Relaxed structures: P-3m1 PtSe2(0001) on P63/mmc Mg(10-10)

11 cells of PtSe2(0001) on 8 of Mg(10-10), with [1-100] along [1-210]; the film is strained by +2.1% and −2.8% in the plane and +0.8% along its normal. The learned potential PET-MAD placed the film on the substrate, for up to three pairs of terminations. DFT then relaxed up to 6 Å on each side of the interface, with the rest of the substrate held and the rest of the film rigid, and the same atoms of each slab alone.

The interface (80 Mg, 33 Pt and 66 Se atoms), relaxed in r2SCAN+rVV10:
179
Lattice="-6.2835 0 0 -3.1418 -20.946 0 0 0 40.32" pbc="T T F"
Mg -6.287 -17.021 6.745
Mg -3.146 -17.021 6.745
Mg -6.287 -11.785 6.745
Mg -3.146 -11.785 6.745
Mg -6.287 -6.548 6.745
Mg -3.146 -6.548 6.745
Mg -6.288 -1.312 6.745
Mg -3.146 -1.312 6.745
Mg -7.858 -19.639 7.508
Mg -4.717 -19.639 7.508
Mg -7.858 -14.403 7.508
Mg -4.717 -14.403 7.508
Mg -4.717 -9.166 7.508
Mg -1.575 -9.166 7.508
Mg -4.717 -3.93 7.508
Mg -1.575 -3.93 7.508
Mg -7.857 -17.02 9.435
Mg -4.716 -17.02 9.435
Mg -7.857 -11.783 9.435
Mg -4.716 -11.783 9.435
Mg -4.716 -6.546 9.435
Mg -1.574 -6.546 9.435
Mg -4.716 -1.31 9.435
Mg -1.574 -1.31 9.435
Mg -6.285 -19.636 10.287
Mg -3.144 -19.636 10.287
Mg -6.285 -14.4 10.287
Mg -3.144 -14.4 10.287
Mg -6.285 -9.163 10.287
Mg -3.144 -9.163 10.287
Mg -6.285 -3.927 10.287
Mg -3.144 -3.927 10.287
Mg -6.284 -17.019 12.141
Mg -3.142 -17.019 12.141
Mg -6.284 -11.782 12.141
Mg -3.142 -11.782 12.141
Mg -6.284 -6.546 12.141
Mg -3.142 -6.546 12.141
Mg -6.284 -1.309 12.141
Mg -3.142 -1.309 12.141
Mg -7.854 -19.637 13.048
Mg -4.713 -19.637 13.048
Mg -7.854 -14.4 13.048
Mg -4.713 -14.4 13.048
Mg -4.713 -9.164 13.048
Mg -1.571 -9.164 13.048
Mg -4.713 -3.927 13.048
Mg -1.571 -3.927 13.048
Mg -7.854 -17.024 14.904
Mg -4.712 -17.011 14.906
Mg -7.868 -11.779 14.905
Mg -4.722 -11.784 14.902
Mg -4.73 -6.545 14.896
Mg -1.583 -6.543 14.895
Mg -4.712 -1.302 14.907
Mg -1.577 -1.313 14.907
Mg -6.262 -19.636 15.849
Mg -3.163 -19.636 15.83
Mg -6.307 -14.394 15.826
Mg -3.135 -14.4 15.842
Mg -6.3 -9.174 15.819
Mg -3.164 -9.151 15.817
Mg -6.286 -3.918 15.83
Mg -3.166 -3.933 15.821
Mg -6.31 -6.547 17.648
Mg -6.273 -17.019 17.674
Mg -3.127 -17.014 17.665
Mg -6.287 -11.783 17.674
Mg -3.163 -11.768 17.68
Mg -3.151 -6.541 17.671
Mg -6.271 -1.305 17.669
Mg -3.142 -1.311 17.688
Mg -7.888 -19.623 18.431
Mg -4.758 -14.422 18.45
Mg -1.614 -9.182 18.481
Mg -4.747 -9.122 18.509
Mg -1.618 -3.906 18.459
Mg -7.822 -14.363 18.609
Mg -4.712 -3.969 18.567
Mg -4.636 -19.646 18.661
Se -3.209 -17.808 20.342
Se -6.349 -15.957 20.303
Se -3.216 -2.538 20.311
Se -6.372 -12.107 20.427
Se -3.245 -10.26 20.386
Se -3.231 -6.401 20.438
Se -6.361 -0.697 20.381
Se -3.294 -13.999 20.546
Se -6.405 -8.265 20.452
Se -6.427 -4.518 20.52
Se -6.447 -19.732 20.565
Pt -4.246 -19.727 21.839
Pt -7.388 -14.019 21.842
Pt -4.25 -8.312 21.849
Pt -4.247 -4.488 21.843
Pt -7.409 -17.815 21.864
Pt -4.262 -15.927 21.855
Pt -4.275 -12.108 21.883
Pt -7.395 -10.201 21.853
Pt -1.133 -6.399 21.886
Pt -1.118 -2.585 21.854
Pt -4.271 -0.692 21.872
Se -5.264 -17.812 23.131
Se -8.404 -15.924 23.128
Se -5.274 -10.204 23.143
Se -2.146 -8.309 23.149
Se -5.264 -2.588 23.132
Se -2.124 -0.699 23.138
Se -8.456 -19.723 23.167
Se -5.308 -14.025 23.16
Se -2.124 -12.095 23.152
Se -5.264 -6.406 23.157
Se -2.158 -4.482 23.153
Se -6.253 -19.725 25.698
Se -3.112 -17.821 25.698
Se -6.253 -15.917 25.698
Se -3.112 -14.013 25.698
Se -6.253 -12.109 25.698
Se -3.112 -10.204 25.698
Se -6.253 -8.3 25.698
Se -3.112 -6.396 25.698
Se -6.253 -4.492 25.698
Se -3.112 -2.588 25.698
Se -6.253 -0.684 25.698
Pt -4.133 -19.724 27.011
Pt -7.274 -17.82 27.011
Pt -4.133 -15.916 27.011
Pt -7.274 -14.012 27.011
Pt -4.133 -12.108 27.011
Pt -7.274 -10.204 27.011
Pt -4.133 -8.299 27.011
Pt -0.991 -6.395 27.011
Pt -4.133 -4.491 27.011
Pt -0.991 -2.587 27.011
Pt -4.133 -0.683 27.011
Se -8.294 -19.724 28.322
Se -5.153 -17.82 28.322
Se -8.294 -15.916 28.322
Se -5.153 -14.012 28.322
Se -2.011 -12.108 28.322
Se -5.153 -10.203 28.322
Se -2.011 -8.299 28.322
Se -5.153 -6.395 28.322
Se -2.011 -4.491 28.322
Se -5.153 -2.587 28.322
Se -2.011 -0.682 28.322
Se -6.098 -19.732 31.03
Se -2.957 -17.828 31.03
Se -6.098 -15.924 31.03
Se -2.957 -14.02 31.03
Se -6.098 -12.116 31.03
Se -2.957 -10.212 31.03
Se -6.098 -8.307 31.03
Se -2.957 -6.403 31.03
Se -6.098 -4.499 31.03
Se -2.957 -2.595 31.03
Se -6.098 -0.691 31.03
Pt -3.969 -19.732 32.325
Pt -7.111 -17.827 32.325
Pt -3.969 -15.923 32.325
Pt -7.111 -14.019 32.325
Pt -3.969 -12.115 32.325
Pt -7.111 -10.211 32.325
Pt -3.969 -8.306 32.325
Pt -7.111 -6.402 32.325
Pt -3.969 -4.498 32.325
Pt -0.828 -2.594 32.325
Pt -3.969 -0.69 32.325
Se -8.128 -19.732 33.641
Se -4.986 -17.828 33.641
Se -8.128 -15.924 33.641
Se -4.986 -14.019 33.641
Se -1.844 -12.115 33.641
Se -4.986 -10.211 33.641
Se -1.844 -8.307 33.641
Se -4.986 -6.403 33.641
Se -1.844 -4.498 33.641
Se -4.986 -2.594 33.641
Se -1.844 -0.69 33.641

The strained slab of P-3m1 PtSe2(0001) alone (33 Pt and 66 Se atoms), relaxed in r2SCAN+rVV10:
99
Lattice="-6.2835 0 0 -3.1418 -20.946 0 0 0 26.88" pbc="T T F"
Se -6.428 -19.724 6.809
Se -3.287 -17.819 6.81
Se -6.429 -15.916 6.81
Se -3.286 -14.011 6.809
Se -6.429 -12.107 6.81
Se -3.287 -10.203 6.81
Se -6.429 -8.298 6.809
Se -3.288 -6.394 6.809
Se -6.429 -4.489 6.81
Se -3.287 -2.586 6.809
Se -0.145 -0.681 6.808
Pt -4.302 -19.724 8.127
Pt -7.445 -17.82 8.127
Pt -4.302 -15.915 8.127
Pt -7.444 -14.012 8.127
Pt -4.302 -12.108 8.127
Pt -7.445 -10.203 8.127
Pt -4.303 -8.298 8.127
Pt -1.162 -6.393 8.127
Pt -4.303 -4.49 8.126
Pt -1.161 -2.584 8.127
Pt -4.303 -0.682 8.127
Se -8.459 -19.725 9.423
Se -5.317 -17.82 9.422
Se -8.459 -15.917 9.423
Se -5.317 -14.012 9.423
Se -2.175 -12.108 9.422
Se -5.317 -10.204 9.422
Se -2.175 -8.299 9.423
Se -5.317 -6.394 9.422
Se -2.175 -4.49 9.423
Se -5.317 -2.587 9.423
Se -2.176 -0.682 9.423
Se -6.266 -19.717 12.129
Se -3.124 -17.813 12.129
Se -6.266 -15.909 12.129
Se -3.124 -14.005 12.129
Se -6.266 -12.1 12.129
Se -3.124 -10.196 12.129
Se -6.266 -8.292 12.129
Se -3.124 -6.388 12.129
Se -6.266 -4.484 12.129
Se -3.124 -2.579 12.129
Se -6.266 -0.675 12.129
Pt -4.145 -19.716 13.442
Pt -7.287 -17.812 13.442
Pt -4.145 -15.908 13.442
Pt -7.287 -14.004 13.442
Pt -4.145 -12.099 13.442
Pt -7.287 -10.195 13.442
Pt -4.145 -8.291 13.442
Pt -1.004 -6.387 13.442
Pt -4.145 -4.483 13.442
Pt -1.004 -2.578 13.442
Pt -4.145 -0.674 13.442
Se -8.307 -19.716 14.753
Se -5.165 -17.812 14.753
Se -8.307 -15.908 14.753
Se -5.165 -14.003 14.753
Se -2.023 -12.099 14.753
Se -5.165 -10.195 14.753
Se -2.023 -8.291 14.753
Se -5.165 -6.387 14.753
Se -2.023 -4.482 14.753
Se -5.165 -2.578 14.753
Se -2.023 -0.674 14.753
Se -6.111 -19.724 17.46
Se -2.969 -17.82 17.46
Se -6.111 -15.916 17.46
Se -2.969 -14.011 17.46
Se -6.111 -12.107 17.46
Se -2.969 -10.203 17.46
Se -6.111 -8.299 17.46
Se -2.969 -6.395 17.46
Se -6.111 -4.491 17.46
Se -2.969 -2.586 17.46
Se -6.111 -0.682 17.46
Pt -3.982 -19.723 18.756
Pt -7.124 -17.819 18.756
Pt -3.982 -15.915 18.756
Pt -7.124 -14.011 18.756
Pt -3.982 -12.106 18.756
Pt -7.124 -10.202 18.756
Pt -3.982 -8.298 18.756
Pt -7.124 -6.394 18.756
Pt -3.982 -4.49 18.756
Pt -0.84 -2.586 18.756
Pt -3.982 -0.681 18.756
Se -8.14 -19.724 20.072
Se -4.998 -17.819 20.072
Se -8.14 -15.915 20.072
Se -4.998 -14.011 20.072
Se -1.857 -12.107 20.072
Se -4.998 -10.203 20.072
Se -1.857 -8.298 20.072
Se -4.998 -6.394 20.072
Se -1.857 -4.49 20.072
Se -4.998 -2.586 20.072
Se -1.857 -0.682 20.072
